Relaxed structures from a DFT study of cyclo[CH2CH2CHCHCH] adsorbed on Si-terminated tetragonal MoSi2(112)

They can include metastable forms and reference structures, such as a clean host or a free molecule. Learned potentials proposed many of the starting structures, and made any amorphous part.

A slab (C5H7Mo24Si60), relaxed in rev-vdW-DF2 with the first 48 atoms held:
96
Lattice="12.8556 0 0 -3.222 9.6417 0 0 0 25" pbc="T T F"
Si 3.178 3.18 6
Si 9.606 3.18 6
Si -0.039 6.394 6
Si 6.389 6.394 6
Si 3.172 9.608 6
Si 9.6 9.608 6
Si 5.609 2.397 6.673
Si 12.036 2.397 6.673
Si 2.392 5.611 6.673
Si 8.82 5.611 6.673
Si -0.825 8.825 6.673
Si 5.603 8.825 6.673
Mo 1.581 1.583 7.321
Mo 8.009 1.583 7.321
Mo 4.793 4.797 7.321
Mo 11.22 4.797 7.321
Mo 1.576 8.011 7.321
Mo 8.004 8.011 7.321
Si 3.982 0.769 7.968
Si 10.41 0.769 7.968
Si 0.765 3.983 7.968
Si 7.193 3.983 7.968
Si 3.977 7.197 7.968
Si 10.404 7.197 7.968
Si 3.196 3.199 8.641
Si 9.624 3.199 8.641
Si -0.02 6.413 8.641
Si 6.407 6.413 8.641
Si 3.191 9.627 8.641
Si 9.619 9.627 8.641
Mo 5.597 2.385 9.289
Mo 12.024 2.385 9.289
Mo 2.38 5.599 9.289
Mo 8.808 5.599 9.289
Mo -0.836 8.813 9.289
Mo 5.591 8.813 9.289
Si 1.57 1.571 9.937
Si 7.997 1.571 9.937
Si 4.781 4.785 9.937
Si 11.209 4.785 9.937
Si 1.564 7.999 9.937
Si 7.992 7.999 9.937
Si 4 0.787 10.609
Si 10.428 0.787 10.609
Si 0.784 4.001 10.609
Si 7.212 4.001 10.609
Si 3.995 7.215 10.609
Si 10.423 7.215 10.609
Mo 3.187 3.192 11.265
Mo 9.616 3.192 11.261
Mo -0.029 6.405 11.258
Mo 6.408 6.403 11.258
Mo 3.179 9.63 11.259
Mo 9.609 9.618 11.26
Si 5.61 2.398 11.847
Si 12.046 2.394 11.847
Si 8.825 5.609 11.847
Si -0.811 8.822 11.848
Si 5.61 8.828 11.839
Si 2.394 5.617 11.862
Si 1.572 1.589 12.739
Si 7.996 1.588 12.729
Si 11.21 4.805 12.731
Si 7.997 8.018 12.725
Si 4.772 4.81 12.752
Si 1.576 8.004 12.771
Mo 4.011 7.237 13.135
Mo 4.021 0.808 13.171
Mo 10.449 0.81 13.174
Mo 0.8 4.016 13.162
Mo 7.228 4.022 13.17
Mo -2.408 7.234 13.169
Si -0.032 6.408 13.842
Si 12.8 0.007 13.854
Si 3.155 3.237 13.861
Si 9.581 3.217 13.856
Si 6.354 6.426 13.859
Si 3.152 9.622 13.872
Si 5.567 2.533 14.322
Si 11.968 2.598 14.32
Si 8.753 5.788 14.321
Si -0.898 9.002 14.322
Si 5.545 8.963 14.297
Si 2.351 5.778 14.474
H 4.544 5.287 16.284
C 2.386 5.837 16.413
H 1.715 5.024 16.741
H 0.909 7.548 16.724
H 4.972 7.592 16.749
C 1.933 7.194 16.861
C 3.822 5.716 16.998
C 4.225 7.15 17.435
C 2.933 7.918 17.386
H 2.836 8.946 17.741
H 3.798 5.044 17.87
H 4.686 7.169 18.436

A slab (C5H7Mo24Si60), relaxed in rev-vdW-DF2 with the first 48 atoms held:
96
Lattice="12.8556 0 0 -3.222 9.6417 0 0 0 25" pbc="T T F"
Si 3.178 3.18 6
Si 9.606 3.18 6
Si -0.039 6.394 6
Si 6.389 6.394 6
Si 3.172 9.608 6
Si 9.6 9.608 6
Si 5.609 2.397 6.673
Si 12.036 2.397 6.673
Si 2.392 5.611 6.673
Si 8.82 5.611 6.673
Si -0.825 8.825 6.673
Si 5.603 8.825 6.673
Mo 1.581 1.583 7.321
Mo 8.009 1.583 7.321
Mo 4.793 4.797 7.321
Mo 11.22 4.797 7.321
Mo 1.576 8.011 7.321
Mo 8.004 8.011 7.321
Si 3.982 0.769 7.968
Si 10.41 0.769 7.968
Si 0.765 3.983 7.968
Si 7.193 3.983 7.968
Si 3.977 7.197 7.968
Si 10.404 7.197 7.968
Si 3.196 3.199 8.641
Si 9.624 3.199 8.641
Si -0.02 6.413 8.641
Si 6.407 6.413 8.641
Si 3.191 9.627 8.641
Si 9.619 9.627 8.641
Mo 5.597 2.385 9.289
Mo 12.024 2.385 9.289
Mo 2.38 5.599 9.289
Mo 8.808 5.599 9.289
Mo -0.836 8.813 9.289
Mo 5.591 8.813 9.289
Si 1.57 1.571 9.937
Si 7.997 1.571 9.937
Si 4.781 4.785 9.937
Si 11.209 4.785 9.937
Si 1.564 7.999 9.937
Si 7.992 7.999 9.937
Si 4 0.787 10.609
Si 10.428 0.787 10.609
Si 0.784 4.001 10.609
Si 7.212 4.001 10.609
Si 3.995 7.215 10.609
Si 10.423 7.215 10.609
Mo 9.616 3.19 11.229
Mo 3.196 9.63 11.239
Mo 3.193 3.183 11.261
Mo -0.009 6.426 11.292
Mo 6.405 6.405 11.272
Mo 9.603 9.625 11.268
Si 2.447 5.542 11.849
Si -0.789 2.37 11.88
Si 5.614 2.399 11.856
Si 8.802 5.62 11.879
Si 5.601 8.836 11.853
Si -0.897 8.892 11.851
Si 11.213 4.785 12.518
Si 1.662 8.106 12.507
Si 7.987 1.558 12.767
Si 4.76 4.805 12.799
Si 8.02 7.992 12.764
Si 1.559 1.555 12.88
Mo 0.749 4.019 13.143
Mo 4.031 0.781 13.158
Mo 10.445 0.805 13.171
Mo 7.236 4.011 13.177
Mo 3.986 7.246 13.162
Mo 10.437 7.18 13.156
Si 9.579 3.136 13.75
Si 3.086 3.212 13.899
Si 6.415 6.348 13.883
Si 3.198 9.633 13.863
Si 9.601 9.553 13.911
Si 1.752 6.199 14.081
Si -0.253 8.207 14.092
Si 5.545 2.531 14.311
Si 5.768 8.755 14.306
Si 11.912 2.653 14.513
Si 9.145 5.454 14.523
Si -0.72 5.711 14.553
H 8.678 3.206 16.214
C -1.437 4.934 16.196
C -1.13 3.41 16.312
C 9.861 5.065 16.308
H -0.137 3.26 16.769
C 9.355 3.732 16.914
H 9.61 5.928 16.947
H 10.402 1.793 17.043
H -0.964 5.464 17.044
C 10.6 2.865 17.207
H 8.76 3.907 17.823
H 10.898 2.985 18.262

A slab (C5H7Mo24Si60), relaxed in rev-vdW-DF2 with the first 48 atoms held:
96
Lattice="12.8556 0 0 -3.222 9.6417 0 0 0 25" pbc="T T F"
Si 3.178 3.18 6
Si 9.606 3.18 6
Si -0.039 6.394 6
Si 6.389 6.394 6
Si 3.172 9.608 6
Si 9.6 9.608 6
Si 5.609 2.397 6.673
Si 12.036 2.397 6.673
Si 2.392 5.611 6.673
Si 8.82 5.611 6.673
Si -0.825 8.825 6.673
Si 5.603 8.825 6.673
Mo 1.581 1.583 7.321
Mo 8.009 1.583 7.321
Mo 4.793 4.797 7.321
Mo 11.22 4.797 7.321
Mo 1.576 8.011 7.321
Mo 8.004 8.011 7.321
Si 3.982 0.769 7.968
Si 10.41 0.769 7.968
Si 0.765 3.983 7.968
Si 7.193 3.983 7.968
Si 3.977 7.197 7.968
Si 10.404 7.197 7.968
Si 3.196 3.199 8.641
Si 9.624 3.199 8.641
Si -0.02 6.413 8.641
Si 6.407 6.413 8.641
Si 3.191 9.627 8.641
Si 9.619 9.627 8.641
Mo 5.597 2.385 9.289
Mo 12.024 2.385 9.289
Mo 2.38 5.599 9.289
Mo 8.808 5.599 9.289
Mo -0.836 8.813 9.289
Mo 5.591 8.813 9.289
Si 1.57 1.571 9.937
Si 7.997 1.571 9.937
Si 4.781 4.785 9.937
Si 11.209 4.785 9.937
Si 1.564 7.999 9.937
Si 7.992 7.999 9.937
Si 4 0.787 10.609
Si 10.428 0.787 10.609
Si 0.784 4.001 10.609
Si 7.212 4.001 10.609
Si 3.995 7.215 10.609
Si 10.423 7.215 10.609
Mo -0.018 6.413 11.238
Mo 3.184 3.201 11.27
Mo 9.638 3.198 11.31
Mo 6.391 6.406 11.265
Mo 3.201 9.632 11.309
Mo 9.602 9.607 11.262
Si 5.594 8.827 11.849
Si -0.772 2.33 11.86
Si 5.596 2.384 11.894
Si 2.384 5.62 11.859
Si 8.753 5.655 11.852
Si -0.822 8.813 11.863
Si 8.011 1.586 12.498
Si -1.546 4.88 12.495
Si 4.775 4.815 12.685
Si 1.543 1.574 12.792
Si 1.57 8.024 12.769
Si 8.028 7.96 12.758
Mo 4.017 0.787 13.144
Mo 7.209 3.971 13.144
Mo 10.413 0.794 13.176
Mo 0.777 4.035 13.174
Mo -2.404 7.205 13.164
Mo 4.015 7.245 13.184
Si 3.107 3.194 13.857
Si 6.439 6.24 13.915
Si -0.049 6.457 13.851
Si 9.526 9.614 13.897
Si 6.379 0.002 13.98
Si 11.399 2.999 14.12
Si 9.42 4.94 14.089
Si 2.335 5.781 14.33
Si 5.953 8.55 14.265
Si -0.92 9.039 14.332
Si 5.383 2.69 14.448
Si 8.882 2.458 14.5
C 6.89 0.933 15.778
C 8.157 1.775 16.137
C 5.712 1.854 16.149
H 6.887 0.005 16.383
H 4.801 1.276 16.372
H 8.925 1.135 16.596
H 7.852 3.903 16.621
C 7.696 2.915 17.087
C 6.193 2.693 17.335
H 5.642 3.64 17.448
H 8.275 2.912 18.022
H 6.044 2.116 18.264

A slab (C5H7Mo24Si60), relaxed in rev-vdW-DF2 with the first 48 atoms held:
96
Lattice="12.8556 0 0 -3.222 9.6417 0 0 0 25" pbc="T T F"
Si 3.178 3.18 6
Si 9.606 3.18 6
Si -0.039 6.394 6
Si 6.389 6.394 6
Si 3.172 9.608 6
Si 9.6 9.608 6
Si 5.609 2.397 6.673
Si 12.036 2.397 6.673
Si 2.392 5.611 6.673
Si 8.82 5.611 6.673
Si -0.825 8.825 6.673
Si 5.603 8.825 6.673
Mo 1.581 1.583 7.321
Mo 8.009 1.583 7.321
Mo 4.793 4.797 7.321
Mo 11.22 4.797 7.321
Mo 1.576 8.011 7.321
Mo 8.004 8.011 7.321
Si 3.982 0.769 7.968
Si 10.41 0.769 7.968
Si 0.765 3.983 7.968
Si 7.193 3.983 7.968
Si 3.977 7.197 7.968
Si 10.404 7.197 7.968
Si 3.196 3.199 8.641
Si 9.624 3.199 8.641
Si -0.02 6.413 8.641
Si 6.407 6.413 8.641
Si 3.191 9.627 8.641
Si 9.619 9.627 8.641
Mo 5.597 2.385 9.289
Mo 12.024 2.385 9.289
Mo 2.38 5.599 9.289
Mo 8.808 5.599 9.289
Mo -0.836 8.813 9.289
Mo 5.591 8.813 9.289
Si 1.57 1.571 9.937
Si 7.997 1.571 9.937
Si 4.781 4.785 9.937
Si 11.209 4.785 9.937
Si 1.564 7.999 9.937
Si 7.992 7.999 9.937
Si 4 0.787 10.609
Si 10.428 0.787 10.609
Si 0.784 4.001 10.609
Si 7.212 4.001 10.609
Si 3.995 7.215 10.609
Si 10.423 7.215 10.609
Mo 3.191 3.192 11.263
Mo 9.615 3.189 11.262
Mo -0.03 6.402 11.257
Mo 6.41 6.401 11.255
Mo 3.18 9.623 11.259
Mo 9.613 9.617 11.261
Si 5.605 2.407 11.846
Si 12.033 2.405 11.845
Si 8.816 5.62 11.848
Si -0.823 8.83 11.843
Si 5.609 8.829 11.845
Si 2.395 5.616 11.865
Si 1.595 1.569 12.721
Si 8.016 1.567 12.724
Si 11.233 4.784 12.726
Si 8.012 7.997 12.734
Si 4.791 4.797 12.756
Si 1.59 7.982 12.752
Mo 4.018 7.227 13.143
Mo 4.024 0.812 13.174
Mo 10.451 0.806 13.173
Mo 0.802 4.019 13.163
Mo 7.232 4.019 13.17
Mo -2.403 7.234 13.17
Si 3.199 3.166 13.848
Si 9.646 3.14 13.861
Si 0.02 6.345 13.866
Si 6.426 6.365 13.856
Si 3.211 9.56 13.861
Si 9.643 9.567 13.858
Si -0.572 2.282 14.306
Si 5.818 2.297 14.315
Si 9.052 5.498 14.317
Si -0.586 8.709 14.303
Si 5.76 8.74 14.308
Si 2.622 5.502 14.472
C 2.505 5.608 16.41
H 1.913 3.461 16.507
H 1.832 7.784 16.562
H -0.31 4.372 16.659
H 3.547 5.784 16.73
C 1.585 6.739 16.764
C 1.855 4.384 17.107
C 0.425 6.301 17.282
C 0.393 4.801 17.399
H -0.414 6.941 17.562
H 2.388 4.191 18.051
H 0.049 4.457 18.388

A slab (C5H7Mo24Si60), relaxed in rev-vdW-DF2 with the first 48 atoms held:
96
Lattice="12.8556 0 0 -3.222 9.6417 0 0 0 25" pbc="T T F"
Si 3.178 3.18 6
Si 9.606 3.18 6
Si -0.039 6.394 6
Si 6.389 6.394 6
Si 3.172 9.608 6
Si 9.6 9.608 6
Si 5.609 2.397 6.673
Si 12.036 2.397 6.673
Si 2.392 5.611 6.673
Si 8.82 5.611 6.673
Si -0.825 8.825 6.673
Si 5.603 8.825 6.673
Mo 1.581 1.583 7.321
Mo 8.009 1.583 7.321
Mo 4.793 4.797 7.321
Mo 11.22 4.797 7.321
Mo 1.576 8.011 7.321
Mo 8.004 8.011 7.321
Si 3.982 0.769 7.968
Si 10.41 0.769 7.968
Si 0.765 3.983 7.968
Si 7.193 3.983 7.968
Si 3.977 7.197 7.968
Si 10.404 7.197 7.968
Si 3.196 3.199 8.641
Si 9.624 3.199 8.641
Si -0.02 6.413 8.641
Si 6.407 6.413 8.641
Si 3.191 9.627 8.641
Si 9.619 9.627 8.641
Mo 5.597 2.385 9.289
Mo 12.024 2.385 9.289
Mo 2.38 5.599 9.289
Mo 8.808 5.599 9.289
Mo -0.836 8.813 9.289
Mo 5.591 8.813 9.289
Si 1.57 1.571 9.937
Si 7.997 1.571 9.937
Si 4.781 4.785 9.937
Si 11.209 4.785 9.937
Si 1.564 7.999 9.937
Si 7.992 7.999 9.937
Si 4 0.787 10.609
Si 10.428 0.787 10.609
Si 0.784 4.001 10.609
Si 7.212 4.001 10.609
Si 3.995 7.215 10.609
Si 10.423 7.215 10.609
Mo 3.198 3.187 11.255
Mo 9.615 3.188 11.257
Mo -0.031 6.41 11.259
Mo 6.402 6.403 11.261
Mo 3.182 9.617 11.263
Mo 9.613 9.62 11.263
Si 5.605 2.406 11.848
Si 2.398 5.614 11.845
Si 8.822 5.617 11.843
Si -0.828 8.835 11.846
Si 5.6 8.832 11.846
Si 12.039 2.402 11.865
Si 8.022 1.57 12.726
Si 4.801 4.783 12.734
Si 1.583 7.995 12.723
Si 8.017 7.996 12.722
Si 1.58 1.583 12.757
Si 11.235 4.769 12.752
Mo 0.807 4.013 13.143
Mo 4.021 0.805 13.17
Mo 10.446 0.804 13.162
Mo 7.242 4.02 13.17
Mo -2.409 7.24 13.174
Mo 4.018 7.234 13.173
Si 9.622 9.594 13.849
Si 9.667 3.133 13.862
Si 3.215 3.152 13.856
Si 0 6.346 13.86
Si 6.431 6.354 13.858
Si 3.213 9.568 13.861
Si 5.841 2.285 14.316
Si 2.549 5.527 14.308
Si 9.059 5.495 14.304
Si -0.614 8.724 14.315
Si 5.848 8.712 14.308
Si -0.591 2.289 14.473
C -0.698 2.397 16.41
H 11.449 0.286 16.509
H -1.245 4.608 16.568
H 9.28 1.323 16.66
H 0.355 2.513 16.726
C 11.306 3.578 16.769
C 11.442 1.211 17.108
C 10.124 3.206 17.29
C 10.005 1.709 17.401
H 9.325 3.892 17.575
H 11.963 0.991 18.053
H 9.642 1.383 18.388
